Relaxed crystal structures

AlAs (P63/mmc), relaxed in r2SCAN+rVV10:
{"group": "P6_3/mmc", "cell": {"a": 3.751, "c": 5.895}, "sites": [["Al", "2a", 0, 0, 0], ["As", "2c", "1/3", "2/3", 0.25]]}

KAlSi (P4/nmm), relaxed in r2SCAN+rVV10:
{"group": "P4/nmm", "origin": 2, "cell": {"a": 4.24, "c": 8.161}, "sites": [["Al", "2a", 0.75, 0.25, 0], ["K", "2c", 0.25, 0.25, 0.6479], ["Si", "2c", 0.25, 0.25, 0.1808]]}

K2SrAl4Si4 (I4/mmm), relaxed in r2SCAN+rVV10:
{"group": "I4/mmm", "cell": {"a": 4.335, "c": 26.434}, "sites": [["Sr", "2a", 0, 0, 0], ["Si", "4e", 0, 0, 0.4522], ["Al", "8g", 0, 0.5, 0.1004], ["Si", "4e", 0, 0, 0.1517], ["K", "4e", 0, 0, 0.2943]]}

CsAlSi (P4/nmm), relaxed in r2SCAN+rVV10:
{"group": "P4/nmm", "origin": 2, "cell": {"a": 4.297, "c": 9.094}, "sites": [["Al", "2a", 0.75, 0.25, 0], ["Cs", "2c", 0.25, 0.25, 0.6457], ["Si", "2c", 0.25, 0.25, 0.1588]]}

Cs2NiAl4Si2 (I4/mmm), relaxed in r2SCAN+rVV10:
{"group": "I4/mmm", "cell": {"a": 4.13, "c": 24.533}, "sites": [["Ni", "2a", 0, 0, 0], ["Al", "8g", 0, 0.5, 0.055], ["Si", "4e", 0, 0, 0.383], ["Cs", "4e", 0, 0, 0.1922]]}

CsNiAl2Si (P4/nmm), relaxed in r2SCAN+rVV10:
{"group": "P4/nmm", "origin": 2, "cell": {"a": 4.166, "c": 12.177}, "sites": [["Ni", "2c", 0.25, 0.25, 0.0025], ["Al", "4f", 0.75, 0.25, 0.1136], ["Si", "2c", 0.25, 0.25, 0.2336], ["Cs", "2c", 0.25, 0.25, 0.6153]]}

Cs2NiAl4Si2 (I4/mmm), relaxed in r2SCAN+rVV10:
{"group": "I4/mmm", "cell": {"a": 4.083, "c": 31.048}, "sites": [["Ni", "2a", 0, 0, 0], ["Al", "8g", 0, 0.5, 0.0441], ["Si", "4e", 0, 0, 0.4068], ["Cs", "4e", 0, 0, 0.1591]]}

Cs2CoAl4Si2 (I4/mmm), relaxed in r2SCAN+rVV10:
{"group": "I4/mmm", "cell": {"a": 4.124, "c": 24.554}, "sites": [["Co", "2a", 0, 0, 0], ["Al", "8g", 0, 0.5, 0.0555], ["Si", "4e", 0, 0, 0.3826], ["Cs", "4e", 0, 0, 0.1926]]}

Rb2CuAl4Si2 (I4/mmm), relaxed in r2SCAN+rVV10:
{"group": "I4/mmm", "cell": {"a": 4.193, "c": 22.923}, "sites": [["Cu", "2a", 0, 0, 0], ["Al", "8g", 0, 0.5, 0.0602], ["Si", "4e", 0, 0, 0.3747], ["Rb", "4e", 0, 0, 0.1941]]}

Rb2NiAl4Si2 (I4/mmm), relaxed in r2SCAN+rVV10:
{"group": "I4/mmm", "cell": {"a": 4.134, "c": 23.156}, "sites": [["Ni", "2a", 0, 0, 0], ["Al", "8g", 0, 0.5, 0.0581], ["Si", "4e", 0, 0, 0.3758], ["Rb", "4e", 0, 0, 0.1938]]}

CsCuAl3Si (P4/nmm), relaxed in r2SCAN+rVV10:
{"group": "P4/nmm", "origin": 2, "cell": {"a": 4.114, "c": 15.255}, "sites": [["Al", "2a", 0.75, 0.25, 0], ["Cu", "2c", 0.25, 0.25, 0.0926], ["Al", "4f", 0.75, 0.25, 0.186], ["Si", "2c", 0.25, 0.25, 0.7142], ["Cs", "2c", 0.25, 0.25, 0.4084]]}

Cs2CuAl4Si2 (I4/mmm), relaxed in r2SCAN+rVV10:
{"group": "I4/mmm", "cell": {"a": 4.208, "c": 23.958}, "sites": [["Cu", "2a", 0, 0, 0], ["Al", "8g", 0, 0.5, 0.0573], ["Si", "4e", 0, 0, 0.3812], ["Cs", "4e", 0, 0, 0.1937]]}

Cs2NiAl4Si2 (I4/mmm), relaxed in PBEsol:
{"group": "I4/mmm", "cell": {"a": 4.119, "c": 25.064}, "sites": [["Ni", "2a", 0, 0, 0], ["Al", "8g", 0, 0.5, 0.0539], ["Si", "4e", 0, 0, 0.3849], ["Cs", "4e", 0, 0, 0.1863]]}

Cs2NiAl4Si2 (P-3m1), relaxed in r2SCAN+rVV10:
{"group": "P-3m1", "cell": {"a": 4.124, "c": 16.867}, "sites": [["Ni", "1a", 0, 0, 0], ["Al", "2c", 0, 0, 0.1442], ["Al", "2d", "1/3", "2/3", 0.0436], ["Si", "2d", "1/3", "2/3", 0.1921], ["Cs", "2d", "1/3", "2/3", 0.6573]]}

Cs2NiAl4Si2 (Ccce), relaxed in r2SCAN+rVV10:
{"group": "Ccce", "origin": 1, "cell": {"a": 5.988, "b": 23.692, "c": 5.988}, "sites": [["Ni", "4a", 0, 0, 0], ["Al", "16i", 0.1602, 0.0471, 0.3398], ["Si", "8f", 0, 0.1019, 0], ["Cs", "8f", 0, 0.3123, 0]]}
